Relaxed structures from a DFT study of P on Mo's site at the 1/2⟨111⟩ 71° mixed dislocation in Mo (Im-3m)

They can include metastable forms and reference structures, such as a clean host or a free molecule. Learned potentials proposed many of the starting structures, and made any amorphous part.

The defect in the dipole's cell (Mo608P), relaxed in PBEsol with the first 417 atoms held:
609
Lattice="37.2058 0 -0.4518 1.2365 31.0146 0.4354 0 0 8.1315" pbc="T T T"
Mo 25.064 1.937 -0.149
Mo 32.927 1.933 -0.083
Mo 28.993 4.07 -0.117
Mo 36.82 4.25 -0.085
Mo 21.181 4.267 -0.144
Mo 25.13 6.333 -0.12
Mo 32.86 6.316 -0.112
Mo 17.371 6.608 -0.111
Mo 28.992 8.49 -0.117
Mo 36.648 8.634 -0.127
Mo 21.357 8.67 -0.1
Mo 32.789 10.741 -0.128
Mo 25.204 10.775 -0.101
Mo 21.506 13.174 -0.055
Mo 13.905 9.036 0.001
Mo 17.725 11.089 -0.047
Mo 14.124 13.567 0.037
Mo 17.855 15.637 0.018
Mo 10.41 11.468 0.111
Mo 10.399 15.875 0.106
Mo 6.924 9.01 0.228
Mo 6.688 13.537 0.182
Mo 22.271 30.952 0.219
Mo 3.434 6.584 0.337
Mo 3.089 11.046 0.273
Mo 3.693 2.279 0.429
Mo 7.634 4.643 0.438
Mo 38.205 30.953 0.424
Mo 7.77 0.3 0.521
Mo 15.705 0.194 0.643
Mo 11.747 2.535 0.604
Mo 19.779 2.158 0.719
Mo 15.888 4.507 0.737
Mo 11.963 6.821 0.708
Mo 27.685 1.873 0.775
Mo 35.569 2.031 0.842
Mo 31.592 4.093 0.797
Mo 23.794 4.17 0.767
Mo 27.705 6.286 0.785
Mo 35.445 6.386 0.794
Mo 19.969 6.503 0.786
Mo 31.546 8.502 0.784
Mo 23.896 8.584 0.795
Mo 16.336 8.886 0.841
Mo 27.727 10.72 0.792
Mo 35.31 10.815 0.764
Mo 20.198 10.967 0.831
Mo 23.987 13.062 0.827
Mo 16.582 13.432 0.902
Mo 20.321 15.509 0.894
Mo 5.072 28.987 0.946
Mo 9.275 9.206 1.041
Mo 12.848 11.391 0.952
Mo 9.16 13.642 1.036
Mo 12.898 15.846 0.98
Mo 16.654 17.957 0.961
Mo 9.136 18.08 1.014
Mo 20.443 20.052 0.958
Mo 5.331 20.204 1.024
Mo 12.914 20.298 0.997
Mo 16.745 22.435 0.993
Mo 9.094 22.517 1.004
Mo 20.672 24.516 1.003
Mo 5.196 24.632 0.994
Mo 12.935 24.733 1.003
Mo 16.847 26.849 1.021
Mo 9.049 26.926 0.991
Mo 12.955 29.146 1.013
Mo 5.542 11.198 1.137
Mo 5.418 15.718 1.07
Mo 20.862 28.861 1.069
Mo 24.936 30.825 1.146
Mo 6.079 6.699 1.244
Mo 1.978 8.735 1.219
Mo 1.771 13.242 1.159
Mo 2.253 4.361 1.279
Mo 2.436 0.066 1.365
Mo 6.379 2.417 1.367
Mo 10.411 0.344 1.469
Mo 10.405 4.759 1.465
Mo 18.37 0.067 1.57
Mo 22.428 2.039 1.639
Mo 14.434 2.425 1.569
Mo 30.302 1.872 1.702
Mo 26.396 4.1 1.68
Mo 34.199 4.157 1.712
Mo 18.549 4.379 1.656
Mo 30.28 6.28 1.691
Mo 22.553 6.41 1.687
Mo 14.726 6.717 1.691
Mo 26.442 8.519 1.693
Mo 34.1 8.553 1.686
Mo 18.83 8.77 1.719
Mo 30.258 10.707 1.687
Mo 22.694 10.862 1.719
Mo 15.277 11.234 1.798
Mo 19.039 13.299 1.776
Mo 19.135 17.845 1.843
Mo 11.562 9.219 1.891
Mo 11.65 13.653 1.893
Mo 7.902 15.827 1.942
Mo 15.384 15.757 1.855
Mo 11.649 18.09 1.903
Mo 15.437 20.244 1.889
Mo 7.852 20.278 1.916
Mo 19.283 22.349 1.888
Mo 11.648 22.529 1.905
Mo 7.78 24.703 1.9
Mo 15.511 24.686 1.909
Mo 19.46 26.752 1.932
Mo 11.648 26.949 1.905
Mo 7.714 29.086 1.871
Mo 15.577 29.082 1.937
Mo 7.973 11.368 1.982
Mo 4.231 13.387 2.03
Mo 0.83 6.478 2.149
Mo 4.482 8.855 2.097
Mo 0.609 10.919 2.105
Mo 1.02 2.149 2.216
Mo 4.919 4.491 2.198
Mo 8.834 6.815 2.218
Mo 5.109 0.192 2.293
Mo 9.07 2.532 2.331
Mo 13.05 0.301 2.416
Mo 17.114 2.289 2.507
Mo 13.177 4.653 2.495
Mo 25.064 1.937 2.562
Mo 32.927 1.933 2.628
Mo 28.993 4.07 2.593
Mo 36.82 4.25 2.625
Mo 21.181 4.267 2.567
Mo 25.13 6.333 2.59
Mo 32.86 6.316 2.599
Mo 17.371 6.608 2.6
Mo 28.992 8.49 2.594
Mo 36.648 8.634 2.584
Mo 21.357 8.67 2.61
Mo 32.789 10.741 2.583
Mo 25.204 10.775 2.61
Mo 13.905 9.036 2.712
Mo 17.725 11.089 2.663
Mo 21.506 13.174 2.656
Mo 14.124 13.567 2.748
Mo 17.855 15.637 2.729
Mo 2.414 28.87 2.735
Mo 10.41 11.467 2.822
Mo 10.399 15.875 2.816
Mo 6.629 18.014 2.839
Mo 14.158 18.044 2.789
Mo 17.947 20.157 2.78
Mo 10.383 20.311 2.812
Mo 6.541 22.465 2.813
Mo 14.199 22.5 2.805
Mo 18.088 24.609 2.811
Mo 10.36 24.739 2.807
Mo 6.441 26.862 2.786
Mo 14.244 26.919 2.819
Mo 10.339 29.147 2.796
Mo 6.924 9.01 2.939
Mo 6.688 13.537 2.893
Mo 18.212 28.98 2.86
Mo 22.271 30.952 2.93
Mo 3.434 6.584 3.047
Mo 3.089 11.046 2.983
Mo 3.693 2.279 3.139
Mo 7.634 4.643 3.148
Mo 38.205 30.953 3.135
Mo 7.77 0.3 3.232
Mo 11.747 2.535 3.315
Mo 15.705 0.194 3.353
Mo 19.779 2.158 3.43
Mo 15.888 4.507 3.448
Mo 11.963 6.821 3.419
Mo 27.685 1.873 3.485
Mo 31.592 4.093 3.508
Mo 23.794 4.17 3.477
Mo 27.705 6.286 3.495
Mo 35.445 6.386 3.505
Mo 19.969 6.503 3.497
Mo 31.546 8.502 3.495
Mo 23.896 8.584 3.505
Mo 27.727 10.72 3.502
Mo 35.31 10.815 3.475
Mo 20.198 10.967 3.542
Mo 23.987 13.062 3.537
Mo 35.569 2.031 3.553
Mo 16.336 8.886 3.552
Mo 16.582 13.432 3.612
Mo 20.321 15.509 3.605
Mo 12.848 11.391 3.662
Mo 9.16 13.642 3.746
Mo 12.898 15.846 3.691
Mo 16.654 17.957 3.672
Mo 9.136 18.08 3.725
Mo 20.443 20.052 3.668
Mo 5.331 20.204 3.735
Mo 12.914 20.298 3.707
Mo 16.745 22.435 3.704
Mo 9.094 22.517 3.714
Mo 20.672 24.516 3.713
Mo 5.196 24.632 3.704
Mo 12.935 24.733 3.714
Mo 16.847 26.849 3.732
Mo 9.049 26.926 3.701
Mo 5.072 28.987 3.657
Mo 12.955 29.146 3.724
Mo 9.274 9.205 3.752
Mo 5.542 11.198 3.848
Mo 5.418 15.718 3.78
Mo 20.862 28.861 3.78
Mo 1.978 8.735 3.929
Mo 1.771 13.242 3.869
Mo 24.936 30.825 3.857
Mo 2.253 4.361 3.99
Mo 6.079 6.699 3.954
Mo 2.436 0.066 4.075
Mo 6.379 2.417 4.078
Mo 10.411 0.344 4.179
Mo 10.405 4.759 4.176
Mo 18.37 0.067 4.28
Mo 22.428 2.039 4.349
Mo 14.434 2.425 4.279
Mo 30.302 1.872 4.413
Mo 26.396 4.1 4.39
Mo 34.199 4.157 4.423
Mo 18.549 4.379 4.367
Mo 30.28 6.28 4.402
Mo 22.553 6.41 4.398
Mo 14.726 6.717 4.402
Mo 26.442 8.519 4.404
Mo 34.1 8.553 4.396
Mo 18.83 8.77 4.429
Mo 30.258 10.707 4.397
Mo 22.694 10.862 4.429
Mo 15.277 11.234 4.509
Mo 19.039 13.299 4.487
Mo 11.562 9.219 4.602
Mo 11.65 13.653 4.603
Mo 15.384 15.757 4.565
Mo 19.135 17.845 4.553
Mo 11.649 18.09 4.613
Mo 15.437 20.244 4.6
Mo 7.852 20.278 4.627
Mo 19.283 22.349 4.599
Mo 11.648 22.529 4.616
Mo 7.78 24.703 4.61
Mo 15.511 24.686 4.619
Mo 19.46 26.752 4.642
Mo 11.648 26.949 4.616
Mo 7.714 29.086 4.581
Mo 15.577 29.082 4.647
Mo 7.973 11.368 4.693
Mo 4.231 13.387 4.741
Mo 7.902 15.827 4.653
Mo 4.482 8.855 4.808
Mo 0.609 10.919 4.816
Mo 1.02 2.149 4.926
Mo 4.919 4.491 4.909
Mo 0.83 6.478 4.86
Mo 8.834 6.815 4.928
Mo 5.109 0.192 5.004
Mo 9.07 2.532 5.041
Mo 13.05 0.301 5.126
Mo 17.114 2.289 5.218
Mo 13.177 4.653 5.205
Mo 25.064 1.937 5.272
Mo 32.927 1.933 5.338
Mo 28.993 4.07 5.304
Mo 36.82 4.25 5.336
Mo 21.181 4.267 5.277
Mo 25.13 6.333 5.301
Mo 32.86 6.316 5.309
Mo 17.371 6.608 5.31
Mo 28.992 8.49 5.304
Mo 36.648 8.634 5.294
Mo 21.357 8.67 5.321
Mo 32.788 10.741 5.293
Mo 25.204 10.775 5.32
Mo 13.905 9.036 5.422
Mo 17.725 11.089 5.374
Mo 21.506 13.174 5.366
Mo 17.855 15.637 5.439
Mo 2.414 28.87 5.445
Mo 10.41 11.467 5.532
Mo 14.124 13.567 5.459
Mo 10.399 15.875 5.527
Mo 14.158 18.044 5.5
Mo 17.947 20.157 5.49
Mo 10.383 20.311 5.522
Mo 6.541 22.465 5.524
Mo 14.199 22.5 5.516
Mo 18.088 24.609 5.522
Mo 10.36 24.739 5.518
Mo 6.441 26.862 5.497
Mo 14.244 26.919 5.529
Mo 10.339 29.147 5.507
Mo 6.924 9.01 5.649
Mo 6.688 13.537 5.603
Mo 6.629 18.014 5.55
Mo 18.212 28.98 5.57
Mo 22.271 30.952 5.64
Mo 3.089 11.046 5.694
Mo 3.693 2.279 5.85
Mo 3.434 6.584 5.758
Mo 38.205 30.953 5.845
Mo 7.77 0.3 5.942
Mo 7.634 4.642 5.859
Mo 11.747 2.535 6.025
Mo 15.705 0.194 6.064
Mo 19.779 2.158 6.14
Mo 11.963 6.821 6.129
Mo 27.685 1.873 6.196
Mo 31.592 4.093 6.218
Mo 23.794 4.17 6.188
Mo 15.888 4.507 6.158
Mo 27.705 6.286 6.206
Mo 35.445 6.386 6.215
Mo 19.969 6.503 6.207
Mo 31.546 8.502 6.205
Mo 23.896 8.584 6.216
Mo 27.727 10.72 6.213
Mo 35.31 10.815 6.185
Mo 23.987 13.062 6.248
Mo 35.569 2.031 6.263
Mo 16.336 8.886 6.262
Mo 20.198 10.967 6.252
Mo 16.582 13.432 6.323
Mo 20.321 15.509 6.315
Mo 12.848 11.39 6.373
Mo 12.898 15.846 6.401
Mo 16.654 17.957 6.382
Mo 9.136 18.08 6.435
Mo 20.443 20.052 6.379
Mo 5.331 20.204 6.445
Mo 12.914 20.298 6.418
Mo 16.745 22.435 6.415
Mo 9.094 22.517 6.425
Mo 20.672 24.516 6.424
Mo 5.196 24.632 6.415
Mo 12.935 24.733 6.424
Mo 16.847 26.849 6.442
Mo 9.049 26.926 6.412
Mo 5.072 28.987 6.367
Mo 12.955 29.146 6.434
Mo 9.274 9.206 6.463
Mo 9.16 13.642 6.457
Mo 5.418 15.718 6.491
Mo 20.862 28.861 6.49
Mo 1.978 8.735 6.64
Mo 5.542 11.198 6.558
Mo 1.771 13.242 6.58
Mo 24.936 30.826 6.567
Mo 2.253 4.361 6.7
Mo 6.079 6.699 6.665
Mo 2.436 0.066 6.786
Mo 6.379 2.417 6.789
Mo 10.411 0.344 6.89
Mo 10.405 4.758 6.887
Mo 18.37 0.067 6.991
Mo 14.434 2.425 6.99
Mo 30.302 1.872 7.124
Mo 22.428 2.039 7.06
Mo 26.396 4.1 7.101
Mo 34.199 4.157 7.134
Mo 18.549 4.379 7.078
Mo 30.28 6.28 7.113
Mo 22.553 6.41 7.109
Mo 14.726 6.717 7.113
Mo 26.442 8.519 7.115
Mo 34.1 8.553 7.107
Mo 18.83 8.77 7.14
Mo 30.258 10.707 7.108
Mo 22.694 10.862 7.14
Mo 15.277 11.234 7.22
Mo 19.039 13.299 7.198
Mo 11.562 9.219 7.313
Mo 11.65 13.653 7.314
Mo 15.384 15.757 7.276
Mo 19.135 17.845 7.264
Mo 11.649 18.09 7.324
Mo 15.437 20.244 7.311
Mo 7.852 20.278 7.338
Mo 19.283 22.349 7.31
Mo 11.648 22.529 7.327
Mo 7.78 24.703 7.321
Mo 15.511 24.686 7.33
Mo 11.648 26.949 7.327
Mo 7.714 29.086 7.292
Mo 7.973 11.368 7.404
Mo 7.902 15.827 7.364
Mo 19.46 26.752 7.353
Mo 15.577 29.082 7.358
Mo 4.482 8.855 7.519
Mo 0.609 10.919 7.527
Mo 4.231 13.387 7.452
Mo 1.02 2.149 7.637
Mo 4.919 4.491 7.62
Mo 0.83 6.478 7.571
Mo 8.834 6.815 7.639
Mo 5.109 0.192 7.715
Mo 13.05 0.301 7.837
Mo 9.07 2.532 7.752
Mo 17.114 2.289 7.929
Mo 13.177 4.653 7.916
Mo 14.158 18.044 8.211
Mo 17.947 20.157 8.201
Mo 10.383 20.311 8.233
Mo 6.541 22.465 8.235
Mo 14.199 22.5 8.227
Mo 18.088 24.609 8.233
Mo 10.36 24.739 8.229
Mo 6.441 26.862 8.208
Mo 14.244 26.919 8.24
Mo 2.414 28.87 8.156
Mo 10.339 29.147 8.218
Mo 6.629 18.014 8.261
Mo 18.212 28.98 8.281
Mo 36.504 13.107 -0.169
Mo 32.739 15.189 -0.151
Mo 28.989 12.932 -0.113
Mo 25.261 15.273 -0.064
Mo 28.995 17.376 -0.096
Mo 21.609 17.725 0.013
Mo 25.388 19.811 -0.005
Mo 21.818 22.248 0.07
Mo 25.903 24.305 0.088
Mo 22.089 26.641 0.132
Mo 2.95 15.581 0.201
Mo 26.201 28.6 0.215
Mo 30.205 26.249 0.311
Mo 30.231 30.672 0.317
Mo 34.243 28.58 0.412
Mo 34.529 24.31 0.535
Mo 35.222 15.301 0.721
Mo 35.101 19.816 0.663
Mo 31.503 12.938 0.775
Mo 27.745 15.186 0.812
Mo 31.484 17.372 0.758
Mo 27.821 19.662 0.839
P 31.43 21.745 0.797
Mo 24.071 17.601 0.89
Mo 24.331 22.141 0.949
Mo 1.45 22.286 1.026
Mo 24.744 26.518 1.048
Mo 1.171 26.654 0.961
Mo 1.665 17.777 1.085
Mo 28.595 24.217 1.06
Mo 28.889 28.483 1.178
Mo 32.964 26.331 1.332
Mo 32.868 30.711 1.263
Mo 36.938 28.732 1.357
Mo 37.553 19.975 1.522
Mo 37.192 24.431 1.456
Mo 37.693 15.435 1.591
Mo 33.958 17.471 1.613
Mo 33.669 21.995 1.559
Mo 26.481 12.978 1.71
Mo 34.012 13.003 1.661
Mo 30.239 15.146 1.686
Mo 30.258 19.568 1.672
Mo 22.79 15.387 1.772
Mo 26.53 17.473 1.756
Mo 22.93 19.938 1.838
Mo 26.797 22.006 1.79
Mo 3.993 22.385 1.917
Mo 23.269 24.409 1.898
Mo 3.818 26.768 1.875
Mo 4.138 17.909 1.96
Mo 27.442 26.381 2.001
Mo 23.523 28.734 1.991
Mo 27.592 30.719 2.082
Mo 31.713 24.123 2.23
Mo 31.562 28.472 2.157
Mo 35.525 30.817 2.202
Mo 35.696 26.512 2.295
Mo 36.156 22.159 2.41
Mo 36.503 13.11 2.541
Mo 36.414 17.628 2.473
Mo 32.68 19.626 2.533
Mo 28.99 12.932 2.597
Mo 32.738 15.189 2.559
Mo 25.261 15.272 2.647
Mo 29.001 17.38 2.609
Mo 29.164 21.843 2.595
Mo 21.609 17.725 2.724
Mo 25.387 19.806 2.705
Mo 2.826 20.102 2.848
Mo 21.819 22.249 2.781
Mo 25.9 24.308 2.803
Mo 2.599 24.541 2.804
Mo 22.09 26.64 2.843
Mo 2.951 15.581 2.912
Mo 26.204 28.599 2.928
Mo 30.216 26.247 3.015
Mo 30.23 30.672 3.027
Mo 34.243 28.581 3.123
Mo 34.524 24.292 3.24
Mo 35.223 15.298 3.433
Mo 35.107 19.813 3.369
Mo 31.503 12.939 3.486
Mo 27.741 15.179 3.523
Mo 31.48 17.366 3.471
Mo 27.821 19.656 3.548
Mo 31.42 21.766 3.472
Mo 24.07 17.598 3.6
Mo 24.327 22.139 3.66
Mo 1.455 22.285 3.738
Mo 1.172 26.654 3.672
Mo 1.666 17.777 3.796
Mo 28.646 24.201 3.771
Mo 24.744 26.518 3.759
Mo 28.892 28.482 3.891
Mo 32.965 26.339 4.037
Mo 32.867 30.712 3.973
Mo 36.938 28.732 4.067
Mo 37.55 19.974 4.233
Mo 37.191 24.432 4.166
Mo 37.694 15.436 4.3
Mo 33.952 17.479 4.319
Mo 33.741 21.981 4.292
Mo 26.483 12.98 4.422
Mo 34.011 13.001 4.37
Mo 30.239 15.151 4.394
Mo 30.244 19.55 4.393
Mo 22.789 15.387 4.482
Mo 26.532 17.472 4.467
Mo 22.928 19.937 4.549
Mo 26.789 22.005 4.497
Mo 3.988 22.385 4.627
Mo 23.269 24.411 4.61
Mo 3.818 26.767 4.585
Mo 4.138 17.909 4.67
Mo 27.455 26.372 4.708
Mo 23.523 28.733 4.702
Mo 27.591 30.72 4.792
Mo 31.562 28.474 4.869
Mo 35.526 30.818 4.913
Mo 31.759 24.18 4.959
Mo 35.693 26.509 5.004
Mo 36.149 22.157 5.128
Mo 36.408 17.628 5.185
Mo 32.683 19.628 5.241
Mo 28.99 12.931 5.309
Mo 36.503 13.109 5.252
Mo 32.742 15.193 5.273
Mo 28.999 17.383 5.328
Mo 29.13 21.813 5.317
Mo 25.259 15.271 5.358
Mo 21.609 17.725 5.434
Mo 25.389 19.807 5.416
Mo 21.82 22.248 5.492
Mo 25.904 24.306 5.511
Mo 2.599 24.542 5.516
Mo 2.951 15.581 5.623
Mo 2.828 20.101 5.56
Mo 22.09 26.64 5.553
Mo 26.204 28.598 5.637
Mo 30.221 26.245 5.738
Mo 30.232 30.672 5.738
Mo 34.247 28.585 5.833
Mo 34.532 24.309 5.96
Mo 35.225 15.294 6.141
Mo 35.104 19.804 6.086
Mo 31.503 12.94 6.195
Mo 27.745 15.184 6.232
Mo 31.484 17.37 6.179
Mo 31.402 21.785 6.204
Mo 24.07 17.6 6.31
Mo 27.818 19.664 6.272
Mo 24.331 22.141 6.371
Mo 1.45 22.285 6.448
Mo 1.172 26.655 6.382
Mo 1.665 17.775 6.505
Mo 28.659 24.188 6.477
Mo 24.745 26.517 6.469
Mo 28.889 28.484 6.598
Mo 32.869 30.711 6.684
Mo 32.969 26.341 6.757
Mo 36.937 28.731 6.777
Mo 37.552 19.972 6.944
Mo 37.191 24.432 6.877
Mo 37.692 15.436 7.012
Mo 33.954 17.478 7.039
Mo 33.714 21.99 6.991
Mo 26.482 12.98 7.133
Mo 34.012 13.002 7.082
Mo 30.24 15.147 7.107
Mo 30.247 19.549 7.097
Mo 22.789 15.387 7.193
Mo 26.527 17.472 7.178
Mo 26.792 22.007 7.219
Mo 22.93 19.938 7.259
Mo 3.991 22.386 7.339
Mo 23.267 24.411 7.32
Mo 3.817 26.768 7.296
Mo 4.138 17.908 7.381
Mo 27.449 26.377 7.412
Mo 23.524 28.733 7.411
Mo 27.592 30.718 7.503
Mo 31.561 28.467 7.581
Mo 35.527 30.82 7.624
Mo 31.69 24.1 7.719
Mo 35.699 26.514 7.717
Mo 36.144 22.161 7.839
Mo 36.413 17.627 7.896
Mo 32.668 19.656 7.96
Mo 29.227 21.861 8.065
Mo 2.599 24.541 8.226
Mo 2.825 20.102 8.269
